Relaxed structures: I4/mmm TiAl3(112) on P63mc GaN(11-20)

1 cell of TiAl3(112) on 1 of GaN(11-20), with [11-1] along [0001]; the film is strained by +2.5% and +2.1% in the plane and −0.5% along its normal. The learned potential PET-MAD placed the film on the substrate, for up to three pairs of terminations. DFT then relaxed up to 6 Å on each side of the interface, with the rest of the substrate held and the rest of the film rigid, and the same atoms of each slab alone.

The interface (18 Al, 24 Ga, 24 N and 6 Ti atoms), relaxed in r2SCAN+rVV10:
72
Lattice="5.1828 0 0 0 5.512 0 0 0 44.8" pbc="T T F"
N 3.25 0.934 6.965
N 0.658 4.575 6.966
Ga 5.057 0.725 7.194
Ga 2.465 4.783 7.192
Ga 2.592 1.857 8.514
Ga 5.181 3.653 8.513
N 0.642 1.835 8.553
N 3.233 3.675 8.552
N 3.223 0.927 10.142
N 0.632 4.583 10.142
Ga 5.177 0.911 10.17
Ga 2.586 4.6 10.169
N 0.639 1.837 11.737
Ga 2.591 1.837 11.737
Ga 0 3.675 11.737
N 3.23 3.675 11.737
Ga 0 0.919 13.328
N 3.23 0.919 13.328
N 0.639 4.593 13.328
Ga 2.591 4.593 13.328
N 0.639 1.837 14.919
Ga 2.591 1.837 14.919
Ga 0 3.675 14.919
N 3.23 3.675 14.919
Ga 0 0.919 16.51
N 3.23 0.919 16.51
N 0.639 4.593 16.51
Ga 2.591 4.593 16.51
N 0.639 1.837 18.101
Ga 2.591 1.837 18.101
Ga 0 3.675 18.101
N 3.23 3.675 18.101
Ga 0 0.917 19.687
N 3.232 0.912 19.682
N 0.641 4.595 19.686
Ga 2.592 4.59 19.695
N 0.643 1.842 21.268
Ga 2.591 1.834 21.265
N 3.232 3.665 21.282
Ga 5.181 3.673 21.269
N 3.25 0.878 22.827
N 0.654 4.619 22.842
Ga 0.009 0.929 22.865
Ga 2.595 4.566 22.896
Ga 2.633 1.758 24.407
N 0.66 1.883 24.401
N 3.246 3.618 24.427
Ga 0.001 3.725 24.408
Ti 0.749 1.959 26.371
Al 3.14 3.608 26.36
Al 3.321 0.813 26.674
Al 0.535 4.777 26.664
Ti 2.214 4.867 28.726
Al 4.815 0.718 28.843
Al 2.192 2.109 28.785
Al 4.763 3.433 28.756
Al 1.118 0.749 31.034
Ti 3.71 2.134 31.034
Al 1.12 3.52 31.033
Al 3.711 4.89 31.034
Al 2.597 0.764 33.303
Al 0.005 2.134 33.304
Al 2.595 3.505 33.305
Ti 0.004 4.89 33.304
Al 1.472 4.891 35.527
Al 4.08 0.748 35.568
Ti 1.504 2.135 35.623
Al 4.082 3.522 35.568
Al 0.419 0.714 37.817
Al 0.418 3.562 37.819
Ti 2.931 4.893 37.764
Al 3.191 2.139 37.865

The strained slab of I4/mmm TiAl3(112) alone (18 Al and 6 Ti atoms), relaxed in r2SCAN+rVV10:
24
Lattice="5.1828 0 0 0 5.512 0 0 0 25.6" pbc="T T F"
Al 3.31 0.785 7.136
Al 3.311 3.423 7.136
Al 0.528 4.86 7.059
Ti 0.765 2.104 7.22
Ti 2.208 4.86 9.326
Al 4.814 0.739 9.399
Al 2.243 2.103 9.436
Al 4.814 3.468 9.4
Al 1.119 0.717 11.665
Ti 3.712 2.103 11.665
Al 1.121 3.489 11.664
Al 3.712 4.859 11.665
Al 2.598 0.733 13.935
Al 0.006 2.103 13.935
Al 2.596 3.473 13.936
Ti 0.006 4.859 13.935
Al 4.082 0.716 16.199
Al 4.084 3.491 16.199
Al 1.473 4.86 16.158
Ti 1.506 2.104 16.254
Al 0.421 0.683 18.448
Ti 2.932 4.862 18.395
Al 3.193 2.108 18.496
Al 0.42 3.531 18.45
